Relaxed surfaces of TbCr4Al8 (I4/mmm)

Miller indices refer to the conventional cell with roughly a = 8.9 Å, c = 5.1 Å. A slab's termination, or an adsorbate's site, needn't be the most stable one. Unless it was free, the lattice is the bulk crystal's, which may come from another functional.

A (100) slab (32 Al, 16 Cr and 4 Tb atoms), relaxed in r2SCAN with the first 26 atoms held:
52
Lattice="5.1897 0 0 0 9.0176 0 0 0 32.0513" pbc="T T F"
Al 0 0 12.199
Al 0 4.509 12.869
Cr 1.297 2.254 13.089
Cr 3.892 2.254 13.089
Cr 1.297 6.763 13.089
Cr 3.892 6.763 13.089
Al 2.595 0 13.31
Al 2.595 4.509 13.98
Tb 0 0 15.344
Al 2.595 2.034 15.344
Al 0 3.145 15.344
Al 0 5.873 15.344
Al 2.595 6.984 15.344
Al 2.595 4.509 16.708
Al 2.595 0 17.377
Cr 1.297 2.254 17.598
Cr 3.892 2.254 17.598
Cr 1.297 6.763 17.598
Cr 3.892 6.763 17.598
Al 0 4.509 17.819
Al 0 0 18.489
Al 2.595 1.364 19.853
Al 0 2.475 19.853
Tb 2.595 4.509 19.853
Al 0 6.542 19.853
Al 2.595 7.654 19.853
Al 2.598 4.509 7.782
Al 2.598 0 8.37
Cr 1.34 2.297 8.61
Cr 3.856 2.297 8.609
Al 0.003 4.509 8.638
Cr 1.34 6.721 8.61
Cr 3.856 6.721 8.609
Al 0.003 0 9.292
Al 0.001 2.489 10.823
Al 0.001 6.529 10.823
Al 2.596 1.35 10.852
Tb 2.596 4.509 10.896
Al 2.596 7.668 10.852
Al 0 0 21.217
Al 0 4.509 21.831
Cr 1.309 2.273 22.106
Cr 3.881 2.273 22.106
Cr 1.309 6.745 22.106
Cr 3.881 6.745 22.106
Al 2.595 0 22.397
Al 2.595 4.509 23.033
Tb 0 0 24.28
Al 2.595 1.93 24.443
Al 0 3.172 24.35
Al 0 5.845 24.35
Al 2.595 7.087 24.443

A (101) slab (48 Al, 24 Cr and 6 Tb atoms), relaxed in r2SCAN with the first 26 atoms held:
78
Lattice="9.0176 0 0 0 10.4043 0 0 0 27.6394" pbc="T T F"
Al 0 3.057 12.188
Al 4.509 8.259 12.188
Al 4.509 2.476 12.522
Al 0 7.679 12.522
Al 2.034 1.294 13.202
Al 6.984 1.294 13.202
Cr 2.254 3.895 13.202
Cr 6.763 3.895 13.202
Al 2.475 6.496 13.202
Al 6.542 6.496 13.202
Cr 2.254 9.098 13.202
Cr 6.763 9.098 13.202
Al 4.509 0.112 13.883
Al 0 5.314 13.883
Al 4.509 4.734 14.217
Al 0 9.936 14.217
Tb 0 2.589 15.451
Al 3.145 2.589 15.451
Al 5.873 2.589 15.451
Cr 2.254 5.19 15.451
Cr 6.763 5.19 15.451
Al 1.364 7.791 15.451
Tb 4.509 7.791 15.451
Al 7.654 7.791 15.451
Cr 2.254 10.392 15.451
Cr 6.763 10.392 15.451
Al 0 0.294 7.852
Al 4.509 5.496 7.852
Al 4.509 0.002 8.397
Al 0 5.204 8.397
Al 2.393 3.963 8.609
Al 6.625 3.963 8.609
Al 2.116 9.165 8.609
Al 6.902 9.165 8.609
Cr 2.203 1.299 8.785
Cr 6.814 1.299 8.785
Cr 2.306 6.501 8.785
Cr 6.712 6.501 8.785
Al 0 2.654 9.345
Al 4.509 7.856 9.345
Al 4.509 2.345 9.591
Al 0 7.547 9.591
Cr 2.265 2.624 10.941
Cr 6.753 2.624 10.941
Cr 2.244 7.827 10.941
Cr 6.773 7.827 10.941
Al 3.145 0.018 10.971
Al 5.873 0.018 10.971
Al 1.364 5.22 10.971
Tb 4.509 5.194 11.017
Al 7.654 5.22 10.971
Tb 0 10.396 11.017
Al 4.509 0.417 16.677
Al 0 5.619 16.677
Al 4.509 5.095 17.074
Al 0 10.297 17.074
Cr 2.274 1.266 17.705
Cr 6.744 1.266 17.705
Al 1.989 3.856 17.695
Al 7.029 3.856 17.695
Cr 2.235 6.468 17.705
Cr 6.782 6.468 17.705
Al 2.52 9.058 17.695
Al 6.498 9.058 17.695
Al 4.509 2.708 18.412
Al 0 7.91 18.412
Al 0 2.115 18.779
Al 4.509 7.317 18.779
Tb 0 5.12 19.819
Tb 4.509 10.322 19.819
Al 3.152 5.063 19.871
Al 5.865 5.063 19.871
Al 1.356 10.265 19.871
Al 7.661 10.265 19.871
Cr 2.3 2.461 19.994
Cr 6.717 2.461 19.994
Cr 2.208 7.663 19.994
Cr 6.809 7.663 19.994

A (001) slab (32 Al, 16 Cr and 4 Tb atoms, net moment 4.4 μB), relaxed in r2SCAN:
52
Lattice="9.0176 0 0 0 9.0176 0 0 0 25.7594" pbc="T T F"
Cr 2.424 2.414 7.82
Cr 6.594 2.414 7.82
Al 0 1.982 8.816
Al 2.059 8.953 8.885
Al 6.959 8.953 8.885
Al 4.509 1.366 9.005
Al 0 6.955 9.039
Al 1.337 4.538 9.101
Tb 4.509 4.466 9.118
Al 7.681 4.538 9.101
Al 4.509 7.718 9.221
Cr 2.231 2.241 10.286
Cr 6.786 2.241 10.286
Cr 2.277 6.748 10.263
Cr 6.74 6.748 10.263
Tb 0 0.001 11.533
Al 0 3.135 11.53
Al 3.134 9.005 11.534
Al 5.884 9.005 11.534
Al 4.509 2.473 11.601
Al 2.495 4.498 11.621
Al 6.523 4.498 11.621
Al 0 5.879 11.566
Al 4.509 6.486 11.638
Cr 2.253 2.244 12.883
Cr 6.764 2.244 12.883
Cr 2.255 6.752 12.877
Cr 6.762 6.752 12.877
Al 0 1.978 14.122
Al 2.014 9.006 14.139
Al 7.003 9.006 14.139
Al 4.509 1.371 14.194
Al 1.375 4.496 14.226
Tb 4.509 4.51 14.226
Al 7.643 4.496 14.226
Al 0 6.981 14.159
Al 4.509 7.644 14.229
Cr 2.232 2.239 15.496
Cr 6.786 2.239 15.496
Cr 2.277 6.75 15.474
Cr 6.74 6.75 15.474
Al 0 3.209 16.538
Tb 0 8.975 16.641
Al 3.172 0.029 16.659
Al 5.845 0.029 16.659
Al 4.509 2.446 16.72
Al 0 5.874 16.754
Al 2.45 4.444 16.874
Al 6.567 4.444 16.874
Al 4.509 6.491 16.943
Cr 2.085 6.922 17.939
Cr 6.933 6.922 17.939

A (111) slab (48 Al, 24 Cr and 6 Tb atoms, net moment 1.3 μB), relaxed in r2SCAN with the first 29 atoms held:
78
Lattice="10.4043 0 0 2.5886 10.0771 0 0 0 26.8464" pbc="T T F"
Tb 5.202 4.035 11.106
Al 10.404 5.255 11.715
Al 7.679 8.77 11.715
Al 9.11 0.816 12.014
Al 3.057 8.62 12.014
Cr 1.307 1.014 12.113
Cr 6.509 1.014 12.113
Cr 2.601 6.052 12.113
Cr 7.803 6.052 12.113
Al 3.908 1.211 12.211
Al 2.145 3.484 12.211
Al 7.928 3.335 12.51
Al 5.202 6.849 12.51
Tb 10.404 8.069 13.119
Al 10.292 2.727 13.728
Al 5.202 9.29 13.728
Al 5.67 2.578 14.027
Al 3.908 4.851 14.027
Cr 0.012 0.01 14.125
Cr 5.215 0.01 14.125
Cr 1.307 5.048 14.125
Cr 6.509 5.048 14.125
Al 9.11 5.246 14.224
Al 7.347 7.518 14.224
Al 7.816 0.807 14.523
Al 2.726 7.369 14.523
Tb 2.614 2.027 15.131
Al 7.816 3.247 15.74
Al 5.09 6.762 15.74
Al 7.284 0.643 7.786
Al 2.436 6.895 7.786
Al 3.111 0.486 7.937
Al 1.245 2.892 7.937
Cr 9.065 2.842 8.045
Cr 5.008 8.073 8.045
Cr 10.463 8.115 8.038
Cr 3.877 3.007 8.215
Al 6.441 3.287 8.2
Al 4.786 5.421 8.2
Al 10.452 5.346 8.428
Al 7.778 8.793 8.428
Tb 0.011 0.009 9.064
Al 5.197 1.188 9.72
Al 2.443 4.738 9.72
Al 8.236 4.585 9.935
Al 6.49 6.837 9.935
Cr 2.597 2.014 10.09
Cr 7.786 2.009 10.082
Cr 3.883 7.041 10.082
Cr 9.101 7.059 10.085
Al 11.692 7.292 10.236
Al 9.972 9.51 10.236
Al 10.413 2.805 10.479
Al 5.308 9.388 10.479
Al 10.841 6.648 15.995
Al 9.136 8.846 15.995
Cr 5.201 4.034 16.134
Cr 10.417 4.065 16.145
Cr 6.529 9.078 16.145
Cr 11.735 9.101 16.195
Al 9.991 1.49 16.252
Al 3.929 9.306 16.252
Al 5.346 1.307 16.546
Al 2.596 4.853 16.546
Tb 7.812 6.059 17.164
Al 7.679 0.735 17.826
Al 2.623 7.254 17.826
Cr 3.926 3.045 18.035
Al 3.005 0.59 18.103
Al 1.32 2.764 18.103
Cr 9.161 3.11 18.194
Cr 5.292 8.099 18.194
Cr 10.434 8.092 18.224
Al 6.562 3.232 18.293
Al 4.763 5.551 18.293
Al 10.837 5.417 18.432
Al 7.943 9.149 18.432
Tb 0.05 0.039 18.955

A (111) slab (96 Al, 48 Cr and 12 Tb atoms), relaxed in r2SCAN:
156
Lattice="10.4043 0 0 -5.1773 20.1543 0 0 0 27.4551" pbc="T T F"
Tb 10.381 0.018 7.888
Al -0.449 5.393 8.406
Al 2.466 9.221 8.393
Al -3.072 15.473 8.402
Al -0.105 19.223 8.412
Al 3.887 3.212 8.548
Al 1.271 13.24 8.549
Al 3.069 15.601 8.542
Cr 1.278 3.094 8.647
Al 5.72 5.546 8.557
Cr 0.087 8.01 8.639
Cr -1.314 13.29 8.649
Cr -2.593 18.141 8.617
Cr 2.544 18.155 8.644
Al 7.427 0.572 8.746
Cr 5.026 8.036 8.656
Al 9.117 2.742 8.752
Cr 6.516 3.03 8.826
Al 4.807 10.692 8.814
Al 6.469 12.834 8.799
Cr 3.898 13.105 8.83
Al 2.754 0.714 9.024
Al 7.807 7.313 9.024
Al 0.083 10.78 9.028
Al 5.207 17.314 9.038
Tb 2.619 6.032 9.678
Tb 0.027 16.125 9.674
Al 5.086 1.288 10.306
Al 7.836 4.85 10.326
Al 2.469 11.379 10.341
Al 5.224 14.912 10.326
Al 6.512 9.277 10.519
Al -2.143 11.538 10.513
Al 0.441 1.473 10.589
Cr -3.897 19.161 10.641
Al 3.909 19.365 10.589
Cr 5.234 4.019 10.718
Cr 0.02 4.051 10.703
Cr -1.278 9.06 10.664
Cr 3.902 9.069 10.696
Cr -2.585 14.117 10.692
Cr 2.628 14.094 10.717
Cr 1.31 19.13 10.7
Al -0.401 6.616 10.848
Al 1.312 8.828 10.843
Al -3 16.703 10.844
Al -1.296 18.896 10.846
Al 2.631 3.246 11.091
Al 5.323 6.724 11.1
Al 0.037 13.323 11.09
Al 2.738 16.802 11.086
Tb 7.824 2.003 11.718
Tb 5.236 12.076 11.734
Al 2.608 0.778 12.29
Al 7.707 7.354 12.283
Al 0.024 10.864 12.28
Al 5.119 17.433 12.289
Al 1.329 5.238 12.643
Al 3.071 7.487 12.636
Al -1.266 15.317 12.617
Al 0.482 17.568 12.623
Cr -1.273 5.041 12.736
Cr -2.576 10.069 12.67
Cr 2.62 10.056 12.738
Cr -3.864 15.112 12.734
Cr 1.334 15.106 12.733
Cr -5.157 20.138 12.716
Cr 0.03 20.137 12.731
Al 4.76 2.556 12.834
Al 6.523 4.827 12.839
Cr 3.922 5.025 12.751
Al 2.178 12.637 12.84
Al 3.934 14.904 12.837
Al 0.135 2.709 13.115
Al 5.235 9.259 13.093
Al -2.438 12.783 13.086
Al 2.636 19.348 13.11
Tb 0.025 8.05 13.728
Tb -2.564 18.127 13.727
Al -0.085 13.391 14.34
Al 2.641 16.906 14.345
Al 2.488 3.318 14.369
Al 5.219 6.841 14.362
Al 6.52 1.196 14.618
Al 8.276 3.463 14.615
Al 3.931 11.273 14.617
Al 5.694 13.544 14.621
Cr 3.914 0.988 14.721
Cr 9.12 0.994 14.722
Cr 7.834 6.044 14.717
Cr 1.323 11.059 14.719
Cr 6.532 11.075 14.704
Cr 0.03 16.116 14.739
Cr 5.247 16.118 14.724
Al 1.315 0.783 14.838
Cr 2.626 6.031 14.785
Al 7.383 8.613 14.819
Al -1.279 10.863 14.812
Al 4.795 18.686 14.832
Al 0.026 5.236 15.175
Al 2.747 8.746 15.172
Al -2.558 15.322 15.165
Al 0.158 18.822 15.166
Tb 5.218 4.024 15.721
Tb 2.63 14.097 15.737
Al 0.013 2.777 16.365
Al 5.131 9.376 16.355
Al -2.582 12.855 16.364
Al 2.539 19.453 16.369
Al -1.262 7.272 16.612
Al 0.451 9.484 16.607
Al -3.831 17.358 16.609
Al -2.127 19.552 16.611
Cr 7.826 2.007 16.738
Cr 5.22 12.081 16.737
Cr 2.635 1.983 16.763
Cr 1.327 7.04 16.791
Cr 6.552 7.032 16.759
Cr 0.03 12.05 16.752
Cr -1.231 17.093 16.815
Cr 3.967 17.125 16.756
Al 2.193 4.562 16.942
Al 3.942 6.823 16.937
Al -0.391 14.627 16.866
Al 1.368 16.889 16.866
Al 5.231 1.188 17.129
Al 7.985 4.721 17.114
Al 2.619 11.251 17.129
Al 5.368 14.812 17.149
Tb -2.57 10.068 17.777
Tb -5.154 20.13 17.782
Al -0.034 5.319 18.428
Al 2.647 8.787 18.432
Al -2.704 15.386 18.432
Al 0.07 18.94 18.417
Cr 6.556 2.995 18.625
Al 5.647 5.408 18.641
Cr 3.938 13.07 18.63
Al 3.985 3.265 18.656
Al 1.337 13.358 18.703
Al 3.027 15.528 18.709
Cr 1.364 2.81 18.806
Cr -0.037 8.09 18.816
Cr 5.429 8.064 18.799
Cr -1.229 13.006 18.808
Cr -2.534 18.114 18.838
Cr 2.734 18.099 18.811
Al 7.385 0.499 18.913
Al 9.184 2.86 18.906
Al 4.734 10.555 18.898
Al 6.567 12.889 18.907
Al 0.499 10.707 19.049
Al 5.382 17.031 19.043
Al 3.122 0.627 19.053
Al 7.988 6.879 19.062
Tb 0.073 16.082 19.567

A (100) slab (64 Al, 32 Cr and 8 Tb atoms), relaxed in r2SCAN:
104
Lattice="5.1897 0 0 0 18.0352 0 0 0 33.4152" pbc="T T F"
Al 0 11.586 7.668
Al 0 15.467 7.668
Al 2.594 10.505 7.844
Tb 2.598 13.526 7.802
Al 2.594 16.548 7.844
Al 0 9.106 9.066
Al 0 17.946 9.066
Al 0 4.509 9.683
Al 5.189 13.526 9.691
Cr 1.256 2.176 9.897
Cr 3.934 2.175 9.898
Cr 1.256 6.842 9.897
Cr 3.934 6.843 9.898
Cr 1.282 11.286 10.012
Cr 3.907 11.286 10.012
Cr 1.282 15.767 10.012
Cr 3.907 15.767 10.012
Al 2.595 9.051 10.184
Al 2.595 18.002 10.184
Al 2.595 4.509 10.568
Al 2.595 13.526 10.888
Al 2.595 2.039 12.143
Al 2.595 6.978 12.143
Al 0 3.157 12.163
Al 0 5.86 12.163
Tb 0.001 9.036 12.231
Al 2.595 11.046 12.241
Al 0 12.171 12.25
Al 0 14.882 12.25
Al 2.595 16.006 12.241
Tb 0.001 18.016 12.231
Al 2.595 4.509 13.489
Al 2.595 13.526 13.612
Al 2.595 9.022 14.22
Al 2.595 18.031 14.22
Cr 1.298 2.255 14.413
Cr 3.89 2.255 14.413
Cr 1.298 6.762 14.413
Cr 3.89 6.762 14.413
Cr 1.298 11.275 14.491
Cr 3.891 11.275 14.491
Cr 1.298 15.778 14.491
Cr 3.891 15.778 14.491
Al 5.189 4.509 14.653
Al 5.189 13.526 14.725
Al 5.189 0 15.346
Al 5.189 9.018 15.346
Al 2.595 1.365 16.684
Al 5.189 2.489 16.673
Tb 2.593 4.509 16.666
Al 5.189 6.529 16.673
Al 2.595 7.653 16.684
Al 2.595 10.382 16.731
Al 5.189 11.507 16.742
Tb 2.593 13.526 16.749
Al 5.189 15.546 16.742
Al 2.595 16.671 16.731
Al 5.189 0 18.069
Al 5.189 9.017 18.069
Al 5.189 4.509 18.69
Al 5.189 13.526 18.762
Cr 1.298 2.257 18.924
Cr 3.891 2.257 18.924
Cr 1.298 6.76 18.924
Cr 3.891 6.76 18.924
Cr 1.298 11.273 19.002
Cr 3.89 11.273 19.002
Cr 1.298 15.78 19.002
Cr 3.89 15.78 19.002
Al 2.595 0.004 19.195
Al 2.595 9.014 19.195
Al 2.595 4.509 19.803
Al 2.595 13.526 19.926
Tb 0.001 0.019 21.184
Al 2.595 2.029 21.174
Al 0 3.153 21.165
Al 0 5.864 21.165
Al 2.595 6.989 21.174
Tb 0.001 8.999 21.184
Al 2.595 11.057 21.272
Al 0 12.175 21.252
Al 0 14.878 21.252
Al 2.595 15.996 21.272
Al 2.595 4.509 22.527
Al 2.595 13.526 22.847
Al 2.595 0.033 23.231
Al 2.595 8.985 23.231
Cr 1.282 2.269 23.403
Cr 3.907 2.268 23.403
Cr 1.282 6.749 23.403
Cr 3.907 6.749 23.403
Cr 1.256 11.193 23.518
Cr 3.934 11.193 23.518
Cr 1.256 15.86 23.518
Cr 3.934 15.86 23.518
Al 5.189 4.509 23.724
Al 0 13.526 23.732
Al 0 0.089 24.349
Al 0 8.929 24.349
Al 2.594 1.487 25.571
Tb 2.598 4.509 25.613
Al 2.594 7.531 25.571
Al 0 2.568 25.748
Al 0 6.45 25.748
